Relaxed structures from a DFT study of these cases:
- 2,2,6,6-tetramethyl-3,5-heptanedione (enol) adsorbed on amorphous Si3N4 with 4.3 NH2 and 4.3 NH per nm²
- the reaction Hthd → thd* + H* (by O-H scission, opening one of the surface's Si-N bonds; Hthd = 2,2,6,6-tetramethyl-3,5-heptanedione (enol)) on amorphous Si3N4 with 4.3 NH2 and 4.3 NH per nm²
- the reaction NH2* + Hthd → thd* + NH3 (Hthd = 2,2,6,6-tetramethyl-3,5-heptanedione (enol)) on amorphous Si3N4 with 4.3 NH2 and 4.3 NH per nm²

They can include metastable forms and reference structures, such as a clean host or a free molecule. Learned potentials proposed many of the starting structures, and made any amorphous part.

A slab (C11H76N92O2Si62), relaxed in r2SCAN+rVV10 with the first 78 atoms held:
243
Lattice="14.8504 0 0 -0.2059 15.6823 0 0 0 32.5" pbc="T T F"
H 13.02 4.703 6
H 5.492 12.544 6
H 11.577 2.737 6.169
H 2.224 5.796 6.18
H 4.048 10.578 6.169
H 9.546 13.637 6.18
H 4.895 0.087 6.398
H 6.408 2.757 6.418
H 12.217 7.928 6.398
H 13.73 10.598 6.418
H 0.223 4.558 6.589
H 7.545 12.399 6.589
H 4.157 3.87 6.727
H 11.479 11.711 6.727
H 0.017 7.137 6.786
H 7.34 14.978 6.786
Si 12.192 3.86 6.898
Si 4.664 11.701 6.898
H 9.923 7.277 7.009
H 2.395 15.118 7.009
H 13.265 0.943 7.178
H 5.736 8.784 7.178
N 12.342 7.451 7.282
N 4.814 15.292 7.282
H 1.965 1.413 7.474
N 8.97 2.868 7.483
N 0.587 4.529 7.536
Si 2.178 5.07 7.478
H 9.287 9.254 7.474
N 1.441 10.709 7.483
N 7.909 12.37 7.536
Si 9.501 12.911 7.478
N 3.631 4.099 7.553
H 8.647 6.42 7.608
H 5.314 6.986 7.606
N 10.953 11.94 7.553
H 1.118 14.262 7.608
H 12.636 14.827 7.606
Si 7.124 2.7 7.714
N 10.98 4.927 7.706
Si 14.446 10.541 7.714
N 3.452 12.768 7.706
N 5.484 6.014 7.828
N 12.807 13.855 7.828
Si 10.975 6.671 7.867
Si 13.918 7.426 7.882
Si 3.447 14.512 7.867
Si 6.389 15.267 7.882
N 8.33 5.551 8.019
N 0.802 13.392 8.019
N 13.073 3.293 8.276
N 5.545 11.134 8.276
N 2.119 1.667 8.433
Si 9.514 4.366 8.401
N 9.441 9.508 8.433
Si 1.986 12.207 8.401
N 6.909 1.189 8.522
Si 13.011 1.568 8.501
N 14.232 9.03 8.522
Si 5.483 9.41 8.501
Si 4.238 5.205 8.708
Si 11.56 13.046 8.708
Si 14.318 4.451 8.774
Si 6.811 5.541 8.783
N 2.79 6.118 8.84
Si 6.79 12.292 8.774
Si 14.133 13.382 8.783
N 10.112 13.959 8.84
Si 9.845 1.893 8.914
N 6.641 3.792 8.904
Si 2.317 9.734 8.914
N 13.964 11.633 8.904
N 11.346 1.037 8.985
N 3.818 8.878 8.985
N 14.023 6.166 9.137
N 6.495 14.007 9.137
N 10.729 7.092 9.543
N 3.201 14.934 9.543
Si 3.137 1.026 9.636
N 14.386 1.165 9.558
Si 0.958 2.192 9.61
Si 10.459 8.866 9.628
N 6.857 9.006 9.565
Si 8.282 10.031 9.617
N 9.86 3.391 9.789
Si 2.904 7.547 9.835
N 2.335 11.232 9.788
Si 10.224 15.386 9.839
N 9.028 0.707 9.888
N 1.499 8.549 9.891
N 4.609 1.701 10.039
Si 5.551 3.096 10.037
N 0.446 3.789 9.994
N 11.942 9.524 10.003
Si 12.866 10.934 10.04
N 7.774 11.632 9.993
Si 7.382 1.084 10.214
Si 14.703 8.924 10.217
N 4.677 4.529 10.344
N 6.416 6.38 10.322
N 12.003 12.375 10.344
N 13.747 14.226 10.317
N 2.135 1.862 10.806
Si 13.788 6.342 10.823
N 9.465 9.698 10.811
Si 6.274 14.187 10.82
Si 14.516 0.032 10.897
Si 6.981 7.868 10.903
N 6.797 2.484 11.079
Si 11.008 6.251 11.104
N 14.117 10.325 11.092
Si 3.502 14.108 11.105
N 6.358 0.11 11.24
N 12.499 5.322 11.271
N 13.674 7.952 11.255
N 4.984 13.17 11.27
Si 10.172 3.406 11.455
Si 5.716 5.36 11.517
N 3.526 7.376 11.452
Si 2.661 11.263 11.45
Si 13.049 13.207 11.511
N 10.84 15.208 11.46
Si 4.948 1.022 11.644
Si 0.701 4.341 11.615
N 0.382 5.973 11.589
N 8.416 7.293 11.628
Si 12.239 8.846 11.618
Si 8.033 12.185 11.614
N 7.725 13.822 11.589
N 0.902 15.153 11.62
N 11.704 2.656 11.831
N 9.941 5.085 11.769
N 4.188 10.508 11.833
N 2.43 12.941 11.759
N 11.065 7.663 12.147
Si 2.694 2.669 12.242
N 2.31 4.333 12.221
N 9.633 12.163 12.237
N 3.557 15.518 12.154
N 13.693 0.748 12.266
Si 11.94 0.942 12.275
N 6.161 8.59 12.274
Si 4.41 8.793 12.275
Si 10.009 10.495 12.265
Si 12.734 3.974 12.392
N 7.146 4.724 12.385
Si 8.499 5.763 12.438
Si 5.214 11.83 12.397
N 14.492 12.593 12.378
Si 0.994 13.626 12.427
N 9.08 2.632 12.521
Si 3.105 5.929 12.525
H 0.536 6.465 12.463
N 1.563 10.497 12.517
Si -0.076 10.908 12.538
Si 10.43 13.756 12.543
H 7.831 14.313 12.468
N 4.354 2.355 12.626
Si 7.432 3.028 12.556
N 14.4 3.462 12.577
N 11.658 10.168 12.589
N 6.877 11.312 12.571
Si 2.149 0.12 12.841
Si 9.454 7.944 12.848
N 4.749 5.668 12.906
N 12.082 13.498 12.896
Si 14.705 1.883 13.224
H 9.514 2.033 13.215
Si 7.163 9.733 13.222
H 1.978 9.906 13.228
N 1.639 1.71 13.318
N 8.936 9.534 13.32
H 12.119 10.436 13.452
H 4.487 2.263 13.627
H 5.002 5.064 13.679
H 12.414 13.027 13.725
N 2.119 6.485 13.803
N 11.333 0.92 13.907
N 8.98 6.628 13.891
N 3.796 8.767 13.906
N 9.503 14.284 13.879
N 1.471 14.485 13.881
N 6.838 2.283 13.993
N 12.307 4.548 13.963
N 14.074 10.33 14.025
N 4.791 12.43 13.954
H 11.374 4.918 14.077
H 3.892 12.88 14.051
H 2.156 7.425 14.164
H 14.157 9.336 14.203
H 9.432 15.248 14.159
H 8.851 13.662 14.327
H 11.541 0.068 14.416
H 11.75 1.685 14.431
H 1.6 5.824 14.356
H 4.026 7.914 14.405
H 4.229 9.526 14.425
H 7.549 1.907 14.604
H 6.143 2.755 14.553
H 9.545 6.245 14.635
H 2.037 14.107 14.627
H 12.555 3.938 14.732
H 4.996 11.836 14.745
N 14.092 1.808 14.844
N 6.503 9.725 14.825
H 14.395 10.829 14.845
H 13.922 0.858 15.155
H 6.415 8.797 15.22
H 6.76 4.654 15.345
H 14.389 5.556 15.409
H 5.655 6.819 15.409
H 14.764 2.224 15.48
H 2.552 3.74 15.534
H 7.071 10.273 15.461
O 4.17 3.954 15.635
O 1.626 3.973 15.856
H 0.315 7.054 15.974
C 14.593 6.176 16.284
C 6.726 4.571 16.431
C 5.663 6.813 16.503
C 4.221 4.805 16.552
H 6.66 3.516 16.7
H 13.632 6.519 16.673
C 1.784 4.883 16.807
H 7.668 4.967 16.817
H 6.61 7.248 16.837
H 4.846 7.437 16.871
H 14.196 3.583 16.982
C 5.567 5.368 17.017
C 3.032 5.307 17.176
C 0.487 5.399 17.385
C 14.477 4.206 17.83
H 3.119 6.049 17.95
H 13.562 4.577 18.294
H 1.287 7.214 18.295
C 5.659 5.345 18.549
H 0.154 3.587 18.559
C 0.725 6.323 18.579
H 5.532 4.332 18.935
H 6.645 5.702 18.853
H 4.916 5.986 19.024
H 14.612 6.653 18.97
H 1.259 5.814 19.383

A slab (C11H76N92O2Si62), relaxed in r2SCAN+rVV10 with the first 78 atoms held:
243
Lattice="14.8504 0 0 -0.2059 15.6823 0 0 0 32.5" pbc="T T F"
H 13.02 4.703 6
H 5.492 12.544 6
H 11.577 2.737 6.169
H 2.224 5.796 6.18
H 4.048 10.578 6.169
H 9.546 13.637 6.18
H 4.895 0.087 6.398
H 6.408 2.757 6.418
H 12.217 7.928 6.398
H 13.73 10.598 6.418
H 0.223 4.558 6.589
H 7.545 12.399 6.589
H 4.157 3.87 6.727
H 11.479 11.711 6.727
H 0.017 7.137 6.786
H 7.34 14.978 6.786
Si 12.192 3.86 6.898
Si 4.664 11.701 6.898
H 9.923 7.277 7.009
H 2.395 15.118 7.009
H 13.265 0.943 7.178
H 5.736 8.784 7.178
N 12.342 7.451 7.282
N 4.814 15.292 7.282
H 1.965 1.413 7.474
N 8.97 2.868 7.483
N 0.587 4.529 7.536
Si 2.178 5.07 7.478
H 9.287 9.254 7.474
N 1.441 10.709 7.483
N 7.909 12.37 7.536
Si 9.501 12.911 7.478
N 3.631 4.099 7.553
H 8.647 6.42 7.608
H 5.314 6.986 7.606
N 10.953 11.94 7.553
H 1.118 14.262 7.608
H 12.636 14.827 7.606
Si 7.124 2.7 7.714
N 10.98 4.927 7.706
Si 14.446 10.541 7.714
N 3.452 12.768 7.706
N 5.484 6.014 7.828
N 12.807 13.855 7.828
Si 10.975 6.671 7.867
Si 13.918 7.426 7.882
Si 3.447 14.512 7.867
Si 6.389 15.267 7.882
N 8.33 5.551 8.019
N 0.802 13.392 8.019
N 13.073 3.293 8.276
N 5.545 11.134 8.276
N 2.119 1.667 8.433
Si 9.514 4.366 8.401
N 9.441 9.508 8.433
Si 1.986 12.207 8.401
N 6.909 1.189 8.522
Si 13.011 1.568 8.501
N 14.232 9.03 8.522
Si 5.483 9.41 8.501
Si 4.238 5.205 8.708
Si 11.56 13.046 8.708
Si 14.318 4.451 8.774
Si 6.811 5.541 8.783
N 2.79 6.118 8.84
Si 6.79 12.292 8.774
Si 14.133 13.382 8.783
N 10.112 13.959 8.84
Si 9.845 1.893 8.914
N 6.641 3.792 8.904
Si 2.317 9.734 8.914
N 13.964 11.633 8.904
N 11.346 1.037 8.985
N 3.818 8.878 8.985
N 14.023 6.166 9.137
N 6.495 14.007 9.137
N 10.729 7.092 9.543
N 3.201 14.934 9.543
Si 3.138 1.027 9.628
N 14.388 1.166 9.56
Si 0.962 2.193 9.615
Si 10.461 8.867 9.628
N 6.86 9.007 9.56
Si 8.284 10.034 9.616
N 9.864 3.391 9.787
Si 2.903 7.545 9.837
N 2.331 11.233 9.787
Si 10.225 15.387 9.837
N 9.028 0.708 9.891
N 1.501 8.55 9.893
N 4.625 1.68 9.993
Si 5.542 3.094 10.038
N 0.447 3.789 9.995
N 11.944 9.527 9.999
Si 12.866 10.937 10.04
N 7.767 11.63 9.999
Si 7.383 1.084 10.214
Si 14.704 8.925 10.216
N 4.677 4.532 10.341
N 6.416 6.384 10.32
N 12.001 12.377 10.344
N 13.748 14.226 10.318
N 2.148 1.867 10.806
Si 13.798 6.343 10.824
N 9.47 9.707 10.808
Si 6.269 14.186 10.823
Si 14.519 0.032 10.899
Si 6.984 7.872 10.897
N 6.796 2.484 11.085
Si 11.022 6.259 11.101
N 14.113 10.324 11.094
Si 3.492 14.103 11.103
N 6.358 0.113 11.256
N 12.507 5.324 11.27
N 13.677 7.954 11.252
N 4.98 13.167 11.274
Si 10.19 3.419 11.448
Si 2.654 11.258 11.449
Si 5.714 5.367 11.514
N 3.522 7.371 11.458
Si 13.045 13.211 11.512
N 10.842 15.211 11.457
Si 4.925 1.014 11.613
Si 0.703 4.342 11.617
N 0.391 5.976 11.591
N 8.424 7.309 11.619
Si 12.248 8.854 11.614
Si 8.025 12.182 11.622
N 7.713 13.816 11.594
N 0.903 15.152 11.622
N 11.715 2.662 11.83
N 9.952 5.096 11.758
N 4.181 10.502 11.823
N 2.426 12.936 11.764
N 11.074 7.672 12.141
N 3.55 15.513 12.146
N 2.307 4.332 12.231
N 9.629 12.171 12.241
N 13.694 0.746 12.267
Si 11.944 0.948 12.273
Si 2.692 2.669 12.258
N 6.16 8.589 12.264
Si 4.411 8.789 12.269
Si 10.014 10.505 12.26
Si 12.741 3.982 12.398
N 7.161 4.75 12.381
Si 8.516 5.781 12.426
Si 5.206 11.819 12.394
N 14.486 12.593 12.38
Si 0.99 13.626 12.43
N 9.092 2.659 12.515
Si 7.451 3.064 12.532
Si 3.096 5.924 12.535
H 0.535 6.448 12.481
N 1.558 10.498 12.52
Si -0.082 10.909 12.541
Si 10.427 13.766 12.539
H 7.855 14.308 12.47
N 4.344 2.348 12.567
N 14.402 3.464 12.58
N 11.662 10.179 12.583
N 6.87 11.306 12.588
Si 9.465 7.957 12.84
Si 2.149 0.119 12.852
N 4.744 5.654 12.907
N 12.077 13.503 12.9
Si 14.702 1.884 13.225
H 9.496 2.054 13.221
Si 7.168 9.719 13.225
H 1.963 9.887 13.221
N 1.627 1.706 13.317
N 8.944 9.544 13.317
H 4.798 2.622 13.432
H 12.119 10.435 13.452
H 5.005 5.051 13.679
H 12.405 13.012 13.719
N 2.098 6.501 13.804
N 9.459 14.319 13.837
N 11.34 0.92 13.908
N 8.996 6.639 13.881
N 3.814 8.773 13.907
N 1.463 14.482 13.884
N 6.749 2.452 13.992
N 12.312 4.568 13.959
N 14.069 10.331 14.028
N 4.765 12.384 13.963
H 6.771 1.447 14.117
H 11.388 4.958 14.077
H 3.821 12.724 14.084
H 2.225 7.431 14.175
H 14.162 9.338 14.211
H 9.496 15.263 14.187
H 11.6 0.079 14.412
H 11.749 1.697 14.42
H 4.099 7.949 14.427
H 4.193 9.572 14.407
H 8.928 13.67 14.393
H 1.755 5.832 14.475
H 9.568 6.259 14.621
H 2.016 14.111 14.642
H 12.577 3.995 14.748
H 5.048 11.8 14.74
N 14.062 1.816 14.836
H 7.064 2.887 14.848
N 6.538 9.63 14.841
H 14.389 10.835 14.845
H 5.72 15.016 14.803
H 6.35 8.678 15.132
H 13.948 0.866 15.171
H 6.612 5.257 15.275
H 3.765 2.075 15.354
H 14.669 2.294 15.493
H 7.181 10.031 15.514
O 4.019 1.111 15.556
O 3.958 3.611 15.582
H 4.209 6.099 15.586
H 7.308 0.047 15.692
C 6.239 15.061 15.763
H 6.607 14.054 15.974
H 3.628 14.39 16.073
C 6.699 5.194 16.362
C 4.928 1.172 16.505
C 4.804 3.607 16.506
H 7.418 4.409 16.613
C 4.373 6.066 16.661
H 7.112 6.144 16.71
C 5.294 15.509 16.895
C 5.325 2.381 17.028
C 5.337 4.942 17.037
H 4.783 7.025 16.991
C 4.15 14.494 17.022
H 3.401 5.927 17.138
H 4.558 13.521 17.301
H 6.056 2.399 17.819
H 3.431 14.802 17.784
H 7.153 0.539 18.13
C 6.071 15.575 18.208
H 6.425 14.575 18.466
C 5.517 4.91 18.558
H 6.293 4.21 18.871
H 5.814 5.902 18.906
H 5.651 0.252 19.027
H 4.587 4.639 19.062

A slab (C11H76N92O2Si62), relaxed in r2SCAN+rVV10 with the first 78 atoms held:
243
Lattice="14.8504 0 0 -0.2059 15.6823 0 0 0 32.5" pbc="T T F"
H 13.02 4.703 6
H 5.492 12.544 6
H 11.577 2.737 6.169
H 2.224 5.796 6.18
H 4.048 10.578 6.169
H 9.546 13.637 6.18
H 4.895 0.087 6.398
H 6.408 2.757 6.418
H 12.217 7.928 6.398
H 13.73 10.598 6.418
H 0.223 4.558 6.589
H 7.545 12.399 6.589
H 4.157 3.87 6.727
H 11.479 11.711 6.727
H 0.017 7.137 6.786
H 7.34 14.978 6.786
Si 12.192 3.86 6.898
Si 4.664 11.701 6.898
H 9.923 7.277 7.009
H 2.395 15.118 7.009
H 13.265 0.943 7.178
H 5.736 8.784 7.178
N 12.342 7.451 7.282
N 4.814 15.292 7.282
H 1.965 1.413 7.474
N 8.97 2.868 7.483
N 0.587 4.529 7.536
Si 2.178 5.07 7.478
H 9.287 9.254 7.474
N 1.441 10.709 7.483
N 7.909 12.37 7.536
Si 9.501 12.911 7.478
N 3.631 4.099 7.553
H 8.647 6.42 7.608
H 5.314 6.986 7.606
N 10.953 11.94 7.553
H 1.118 14.262 7.608
H 12.636 14.827 7.606
Si 7.124 2.7 7.714
N 10.98 4.927 7.706
Si 14.446 10.541 7.714
N 3.452 12.768 7.706
N 5.484 6.014 7.828
N 12.807 13.855 7.828
Si 10.975 6.671 7.867
Si 13.918 7.426 7.882
Si 3.447 14.512 7.867
Si 6.389 15.267 7.882
N 8.33 5.551 8.019
N 0.802 13.392 8.019
N 13.073 3.293 8.276
N 5.545 11.134 8.276
N 2.119 1.667 8.433
Si 9.514 4.366 8.401
N 9.441 9.508 8.433
Si 1.986 12.207 8.401
N 6.909 1.189 8.522
Si 13.011 1.568 8.501
N 14.232 9.03 8.522
Si 5.483 9.41 8.501
Si 4.238 5.205 8.708
Si 11.56 13.046 8.708
Si 14.318 4.451 8.774
Si 6.811 5.541 8.783
N 2.79 6.118 8.84
Si 6.79 12.292 8.774
Si 14.133 13.382 8.783
N 10.112 13.959 8.84
Si 9.845 1.893 8.914
N 6.641 3.792 8.904
Si 2.317 9.734 8.914
N 13.964 11.633 8.904
N 11.346 1.037 8.985
N 3.818 8.878 8.985
N 14.023 6.166 9.137
N 6.495 14.007 9.137
N 10.729 7.092 9.543
N 3.201 14.934 9.543
Si 3.138 1.026 9.628
N 14.387 1.167 9.56
Si 0.962 2.193 9.616
Si 10.462 8.868 9.628
N 6.86 9.012 9.56
Si 8.285 10.036 9.616
N 9.86 3.391 9.789
Si 2.902 7.545 9.838
N 2.331 11.231 9.786
Si 10.224 15.386 9.839
N 9.027 0.71 9.892
N 1.5 8.55 9.892
N 4.623 1.684 9.996
Si 5.54 3.097 10.037
N 0.449 3.79 9.995
N 11.947 9.525 10
Si 12.866 10.937 10.041
N 7.77 11.633 9.998
Si 7.381 1.084 10.217
Si 14.705 8.927 10.217
N 4.678 4.536 10.343
N 6.418 6.391 10.313
N 12.001 12.376 10.345
N 13.742 14.226 10.317
N 2.147 1.863 10.81
Si 13.799 6.344 10.823
N 9.473 9.711 10.807
Si 6.272 14.184 10.822
Si 14.511 0.031 10.897
Si 6.986 7.876 10.897
N 6.779 2.48 11.099
Si 11.023 6.261 11.101
N 14.114 10.326 11.096
Si 3.498 14.099 11.096
N 6.358 0.11 11.254
N 12.509 5.325 11.269
N 13.68 7.954 11.255
N 4.983 13.164 11.266
Si 2.656 11.253 11.446
Si 10.184 3.418 11.451
Si 5.721 5.374 11.507
N 3.519 7.364 11.456
Si 13.045 13.209 11.513
N 10.838 15.21 11.46
Si 4.931 1.017 11.613
Si 0.705 4.34 11.618
N 0.394 5.975 11.591
N 8.43 7.312 11.61
Si 12.249 8.855 11.617
Si 8.026 12.184 11.622
N 7.718 13.82 11.592
N 0.895 15.151 11.619
N 2.428 12.934 11.749
N 11.709 2.663 11.835
N 9.955 5.096 11.76
N 4.183 10.493 11.813
N 11.075 7.673 12.142
N 3.552 15.512 12.137
N 2.308 4.327 12.24
N 9.63 12.172 12.241
N 13.686 0.744 12.265
Si 11.936 0.947 12.275
Si 2.69 2.661 12.265
N 6.165 8.588 12.267
Si 4.411 8.784 12.273
Si 10.013 10.505 12.264
Si 12.739 3.984 12.398
N 7.167 4.759 12.363
Si 8.52 5.788 12.42
Si 5.202 11.814 12.385
N 14.489 12.596 12.381
Si 0.997 13.622 12.42
N 9.081 2.656 12.517
Si 7.444 3.077 12.538
Si 3.104 5.921 12.542
H 0.532 6.462 12.47
N 1.56 10.497 12.52
Si -0.08 10.91 12.546
Si 10.426 13.763 12.544
H 7.854 14.309 12.47
N 4.334 2.328 12.591
N 14.401 3.462 12.577
N 11.663 10.179 12.586
N 6.868 11.314 12.586
Si 2.149 0.116 12.835
Si 9.463 7.962 12.839
N 4.755 5.656 12.897
N 12.077 13.502 12.902
Si 14.693 1.88 13.221
H 9.49 2.059 13.227
Si 7.162 9.729 13.231
H 1.974 9.908 13.235
N 1.618 1.698 13.32
N 8.939 9.546 13.315
H 4.816 2.637 13.429
H 12.12 10.44 13.453
H 5.091 5.184 13.723
H 12.404 13.009 13.721
N 2.139 6.47 13.841
N 9.464 14.309 13.848
N 11.328 0.922 13.907
N 8.992 6.643 13.876
N 3.796 8.76 13.901
N 4.722 12.388 13.936
N 1.496 14.472 13.875
N 6.732 2.539 14.029
N 12.319 4.578 13.958
N 14.071 10.341 14.033
H 3.781 12.757 13.999
H 11.408 4.997 14.074
H 6.773 1.548 14.234
H 2.167 7.415 14.189
H 14.146 9.347 14.215
H 9.478 15.256 14.191
H 11.571 0.079 14.417
H 11.73 1.7 14.421
H 1.605 5.82 14.394
H 4.041 7.915 14.407
H 4.216 9.526 14.421
H 8.922 13.66 14.393
H 9.551 6.268 14.628
H 2.108 14.091 14.586
H 4.906 11.78 14.725
N 14.043 1.811 14.828
H 7.06 3.048 14.84
H 12.571 4.005 14.751
N 6.486 9.682 14.818
H 14.414 10.836 14.847
H 5.516 14.755 14.76
H 13.873 0.864 15.147
H 6.402 8.754 15.213
H 14.649 2.256 15.507
H 6.954 10.273 15.493
H 6.86 12.755 15.493
H -0.157 13.4 15.503
H 6.872 0.022 15.735
C 5.702 15.186 15.747
H 5.136 0.246 15.958
H 0.923 15.623 16.2
C 6.953 13.164 16.501
C 14.496 13.191 16.557
H 7.882 13.738 16.564
H 14.48 12.114 16.723
H 13.508 13.587 16.808
C 5.774 14.085 16.813
C 4.475 13.282 16.884
H 3.184 15.042 16.926
O 4.527 12.03 16.95
C 3.219 13.966 16.967
H 3.077 11.697 17.112
O 2.082 11.939 17.224
H 7.01 12.339 17.211
C 2.059 13.256 17.181
C 0.68 15.369 17.234
H 14.733 0.062 17.452
C 0.699 13.858 17.456
H 1.578 0.202 17.903
C 5.972 14.716 18.204
H 6.909 15.277 18.22
H 5.159 15.4 18.453
C 0.373 13.55 18.93
H 6.022 13.946 18.977
H 0.369 12.476 19.111
H 14.236 13.949 19.172
H 1.104 14.012 19.596

A slab (C11H76N92O2Si62), relaxed in r2SCAN+rVV10 with the first 78 atoms held:
243
Lattice="14.8504 0 0 -0.2059 15.6823 0 0 0 32.5" pbc="T T F"
H 13.02 4.703 6
H 5.492 12.544 6
H 11.577 2.737 6.169
H 2.224 5.796 6.18
H 4.048 10.578 6.169
H 9.546 13.637 6.18
H 4.895 0.087 6.398
H 6.408 2.757 6.418
H 12.217 7.928 6.398
H 13.73 10.598 6.418
H 0.223 4.558 6.589
H 7.545 12.399 6.589
H 4.157 3.87 6.727
H 11.479 11.711 6.727
H 0.017 7.137 6.786
H 7.34 14.978 6.786
Si 12.192 3.86 6.898
Si 4.664 11.701 6.898
H 9.923 7.277 7.009
H 2.395 15.118 7.009
H 13.265 0.943 7.178
H 5.736 8.784 7.178
N 12.342 7.451 7.282
N 4.814 15.292 7.282
H 1.965 1.413 7.474
N 8.97 2.868 7.483
N 0.587 4.529 7.536
Si 2.178 5.07 7.478
H 9.287 9.254 7.474
N 1.441 10.709 7.483
N 7.909 12.37 7.536
Si 9.501 12.911 7.478
N 3.631 4.099 7.553
H 8.647 6.42 7.608
H 5.314 6.986 7.606
N 10.953 11.94 7.553
H 1.118 14.262 7.608
H 12.636 14.827 7.606
Si 7.124 2.7 7.714
N 10.98 4.927 7.706
Si 14.446 10.541 7.714
N 3.452 12.768 7.706
N 5.484 6.014 7.828
N 12.807 13.855 7.828
Si 10.975 6.671 7.867
Si 13.918 7.426 7.882
Si 3.447 14.512 7.867
Si 6.389 15.267 7.882
N 8.33 5.551 8.019
N 0.802 13.392 8.019
N 13.073 3.293 8.276
N 5.545 11.134 8.276
N 2.119 1.667 8.433
Si 9.514 4.366 8.401
N 9.441 9.508 8.433
Si 1.986 12.207 8.401
N 6.909 1.189 8.522
Si 13.011 1.568 8.501
N 14.232 9.03 8.522
Si 5.483 9.41 8.501
Si 4.238 5.205 8.708
Si 11.56 13.046 8.708
Si 14.318 4.451 8.774
Si 6.811 5.541 8.783
N 2.79 6.118 8.84
Si 6.79 12.292 8.774
Si 14.133 13.382 8.783
N 10.112 13.959 8.84
Si 9.845 1.893 8.914
N 6.641 3.792 8.904
Si 2.317 9.734 8.914
N 13.964 11.633 8.904
N 11.346 1.037 8.985
N 3.818 8.878 8.985
N 14.023 6.166 9.137
N 6.495 14.007 9.137
N 10.729 7.092 9.543
N 3.201 14.934 9.543
Si 3.136 1.026 9.637
N 14.386 1.164 9.557
Si 0.958 2.192 9.612
Si 10.46 8.866 9.628
N 6.86 9.012 9.559
Si 8.285 10.036 9.615
N 9.857 3.391 9.788
Si 2.904 7.547 9.832
N 2.335 11.232 9.787
Si 10.222 15.386 9.838
N 9.026 0.71 9.89
N 1.5 8.549 9.89
N 4.606 1.705 10.041
Si 5.55 3.1 10.04
N 0.445 3.787 9.996
N 11.944 9.523 10
Si 12.867 10.933 10.039
N 7.771 11.634 9.998
Si 7.379 1.085 10.219
Si 14.704 8.922 10.216
N 4.677 4.534 10.344
N 6.412 6.392 10.312
N 12 12.372 10.343
N 13.74 14.225 10.316
N 2.135 1.859 10.811
Si 13.796 6.339 10.826
N 9.469 9.705 10.807
Si 6.274 14.183 10.82
Si 14.507 0.031 10.894
Si 6.987 7.873 10.893
N 6.778 2.478 11.099
Si 11.016 6.253 11.102
N 14.118 10.323 11.091
Si 3.504 14.104 11.103
N 6.356 0.106 11.241
N 12.504 5.32 11.271
N 13.677 7.95 11.253
N 4.986 13.165 11.273
N 3.526 7.376 11.447
Si 2.661 11.26 11.447
Si 10.17 3.412 11.454
Si 5.717 5.373 11.509
Si 13.043 13.205 11.51
N 10.834 15.208 11.46
Si 4.95 1.026 11.641
Si 0.701 4.336 11.621
N 0.384 5.966 11.597
N 8.424 7.302 11.613
Si 12.245 8.846 11.615
Si 8.031 12.181 11.622
N 7.721 13.818 11.597
N 0.893 15.151 11.614
N 11.702 2.656 11.823
N 9.946 5.09 11.762
N 4.187 10.505 11.827
N 2.43 12.939 11.755
N 11.072 7.666 12.143
N 3.555 15.516 12.147
N 2.314 4.328 12.227
N 9.634 12.165 12.239
N 13.684 0.744 12.263
Si 11.933 0.945 12.271
Si 2.697 2.665 12.251
N 6.167 8.591 12.262
Si 4.418 8.79 12.268
Si 10.016 10.498 12.262
Si 12.733 3.971 12.392
N 7.151 4.741 12.355
Si 8.504 5.774 12.424
Si 5.215 11.821 12.397
N 14.488 12.59 12.373
Si 0.991 13.621 12.415
N 9.076 2.651 12.524
Si 3.101 5.934 12.523
H 0.543 6.438 12.486
N 1.563 10.5 12.518
Si -0.078 10.906 12.538
Si 10.427 13.759 12.544
H 7.817 14.309 12.477
Si 7.429 3.051 12.564
N 14.398 3.453 12.584
N 11.665 10.173 12.583
N 6.877 11.307 12.584
N 4.354 2.338 12.65
Si 2.145 0.115 12.828
Si 9.461 7.948 12.841
N 4.751 5.677 12.9
N 12.078 13.5 12.896
Si 14.701 1.87 13.225
H 9.5 2.019 13.196
Si 7.172 9.721 13.224
H 1.972 9.9 13.225
N 1.635 1.701 13.322
N 8.946 9.537 13.316
H 12.121 10.43 13.452
H 4.439 2.201 13.655
H 5.063 5.136 13.696
H 12.409 13.027 13.724
N 2.089 6.531 13.769
N 11.312 0.936 13.897
N 8.981 6.634 13.877
N 3.827 8.772 13.908
N 9.505 14.284 13.889
N 1.477 14.473 13.872
N 6.884 2.361 14.043
N 12.293 4.539 13.959
N 14.075 10.328 14.025
N 4.787 12.401 13.964
H 11.361 4.911 14.07
H 2.248 7.472 14.102
H 3.858 12.781 14.08
H 9.369 15.253 14.124
H 14.171 9.335 14.206
H 8.84 13.659 14.312
H 11.483 0.091 14.429
H 11.693 1.717 14.422
H 4.106 7.941 14.418
H 4.226 9.562 14.407
H 1.858 5.886 14.51
H 6.086 2.71 14.552
H 9.534 6.253 14.631
H 2.078 14.072 14.577
H 7.622 2.131 14.694
H 12.547 3.946 14.738
H 5.046 11.813 14.744
N 6.533 9.655 14.835
H 14.394 10.832 14.843
H 3.936 15.605 14.812
N 14.103 1.758 14.85
H 13.813 0.818 15.093
H 6.396 8.706 15.164
H 5.567 0.64 15.543
H 14.822 2.034 15.512
H 7.147 10.117 15.497
H 14.508 4.784 15.618
C 4.693 0.023 15.749
O 4.083 2.722 15.755
H 3.335 4.022 15.817
H 4.833 14.707 16.027
H 0.538 6.223 16.14
O 2.582 4.637 16.151
H 1.707 15.379 16.349
C 3.365 2.012 16.51
C -0.071 5.388 16.486
C 3.829 0.605 16.867
C 1.838 3.864 16.916
H 13.86 5.797 16.91
C 2.181 2.546 17.104
C 2.441 15.356 17.157
H 2.808 14.331 17.257
H 14.111 2.902 17.489
C 0.667 4.569 17.557
H 1.569 1.923 17.734
H 5.546 1.404 17.95
C 4.687 0.758 18.138
H 1.937 15.608 18.091
C 14.546 3.591 18.216
H 1.953 6.215 18.183
H 4.849 15.458 18.445
C 1.237 5.521 18.625
H 13.729 4.156 18.668
H 4.107 1.181 18.962
H 0.173 3.013 19.009
H 0.422 6.098 19.066
H 1.736 4.965 19.421
